Relaxed surfaces of Sc2AsTe (R-3m)

Miller indices refer to the conventional cell with roughly a = 4.0 Å, c = 20.0 Å. A slab's termination, or an adsorbate's site, needn't be the most stable one. Unless it was free, the lattice is the bulk crystal's, which may come from another functional.

A (0001) slab (4 As, 8 Sc and 4 Te atoms), relaxed in r2SCAN+rVV10:
16
Lattice="3.9668 0 0 0 6.8708 0 0 0 28.2083" pbc="T T F"
Te 0 0.197 7.462
Sc 1.983 5.977 9.269
Sc 0 2.104 9.51
As 0 4.587 10.599
As 1.983 1.146 10.935
Sc 1.983 3.546 12.134
Sc 0 6.767 12.267
Te 0 2.325 14.049
Te 1.983 5.691 14.159
Sc 1.983 1.249 15.942
Sc 0 4.47 16.074
As 0 6.87 17.273
As 1.983 3.429 17.609
Sc 1.983 5.912 18.698
Sc 0 2.039 18.939
Te 1.983 0.948 20.746

A (2 0 -2 17) slab (22 As, 44 Sc and 22 Te atoms), relaxed in r2SCAN+rVV10:
88
Lattice="7.9337 0 0 -1.9834 23.5814 0 0 0 25.6555" pbc="T T F"
Te 3.991 11.203 7.229
Te 1.983 23.301 7.344
Sc -0.003 8.313 7.844
Sc 3.968 8.449 7.901
As 1.983 6.615 7.959
As 5.948 6.615 7.966
Te -0.012 12.787 8.366
Sc 0.187 21.462 8.543
Sc 3.777 21.46 8.543
As 5.951 19.792 8.707
Sc -0.002 5.004 8.847
Sc 3.964 4.995 8.805
As 1.98 19.599 8.878
Te 1.963 2.819 9.262
Te 5.967 2.82 9.263
Sc 2.011 11.056 9.445
Sc 5.92 11.073 9.497
Sc -0.068 18.072 9.621
Sc 4.035 18.089 9.636
Te 2.012 15.911 10.098
Te 5.93 15.887 10.11
Sc 3.965 0.796 10.184
As -0.002 9.425 10.19
As 3.965 9.351 10.334
Sc 0 0.92 10.406
Sc 1.948 7.633 10.564
Sc 5.982 7.639 10.576
As -0.004 22.686 10.875
As 3.97 22.689 10.874
Sc 0.005 13.913 11.123
Sc 5.947 20.904 11.244
Sc 3.979 14.061 11.382
Sc 1.984 20.883 11.377
Te 3.967 5.635 11.51
Te 0 5.64 11.572
As 2.01 12.231 11.867
As 5.939 12.275 11.968
Sc 2.008 3.576 12.258
Sc 5.926 3.575 12.258
Te -0.024 18.862 12.272
Te 3.984 18.869 12.287
Sc -0.002 10.547 12.61
Sc 3.987 10.561 12.661
As 0 1.865 12.828
As 3.967 1.865 12.828
Sc 1.963 16.75 12.994
Sc 5.953 16.764 13.045
Sc 2.007 0.154 13.397
Sc 5.926 0.154 13.398
Te 1.966 8.442 13.368
Te 5.974 8.449 13.384
As 0.012 15.035 13.688
As 3.94 15.079 13.789
Te 1.983 21.676 14.145
Te 5.951 21.67 14.083
Sc 3.966 6.427 14.278
Sc 1.972 13.249 14.274
Sc 0.003 6.407 14.412
Sc 5.946 13.398 14.533
As 1.981 4.622 14.782
As 5.954 4.625 14.781
Sc -0.032 19.672 15.079
Sc 4.002 19.677 15.092
Sc 0 2.809 15.25
As 1.986 17.96 15.321
Sc 3.968 2.933 15.472
Te 0.02 11.424 15.545
As 5.952 17.886 15.466
Te 3.939 11.399 15.558
Sc 1.915 9.222 16.02
Sc 6.018 9.239 16.035
Sc 0.03 16.237 16.159
Sc 3.939 16.255 16.21
Te 1.966 0.909 16.393
Te 5.97 0.91 16.393
As 3.97 7.712 16.778
Sc 5.952 22.307 16.809
As -0.001 7.519 16.949
Sc 1.986 22.315 16.85
Sc 5.763 5.849 17.112
Sc 2.173 5.85 17.112
Te 5.963 14.523 17.29
As 0.002 20.696 17.69
As 3.968 20.695 17.696
Sc 1.982 18.861 17.754
Sc 5.954 18.997 17.811
Te 3.967 4.01 18.312
Te 1.96 16.107 18.426

A (10-17) slab (7 As, 14 Sc and 7 Te atoms), relaxed in r2SCAN+rVV10 with the first 12 atoms held:
28
Lattice="3.9668 0 0 -1.9834 10.4179 0 0 0 29.5283" pbc="T T F"
Te 1.983 1.244 11.839
Sc 1.983 9.566 12.57
As 0 7.775 12.936
Sc 1.983 5.983 13.301
Te 0 3.887 14.033
Sc 1.983 1.792 14.764
As 0 0 15.13
Sc 0 8.626 15.496
Te 1.983 6.531 16.227
Sc 0 4.435 16.959
As 1.983 2.643 17.324
Sc 0 0.852 17.69
Te 0 6.18 7.412
Sc 1.983 4.332 8.248
As 0 2.415 8.522
Sc 1.983 0.735 9.107
Te 1.983 9.018 9.537
Sc 0 6.932 10.229
As 1.983 5.132 10.775
Sc 0 3.33 11.133
Te 0 9.155 18.35
Sc 1.983 7.035 19.165
As 0 5.238 19.48
Sc 1.983 3.452 19.852
Te 0 1.482 20.847
Sc 0 9.7 21.081
As 1.983 8.019 21.818
Sc 0 6.286 21.852
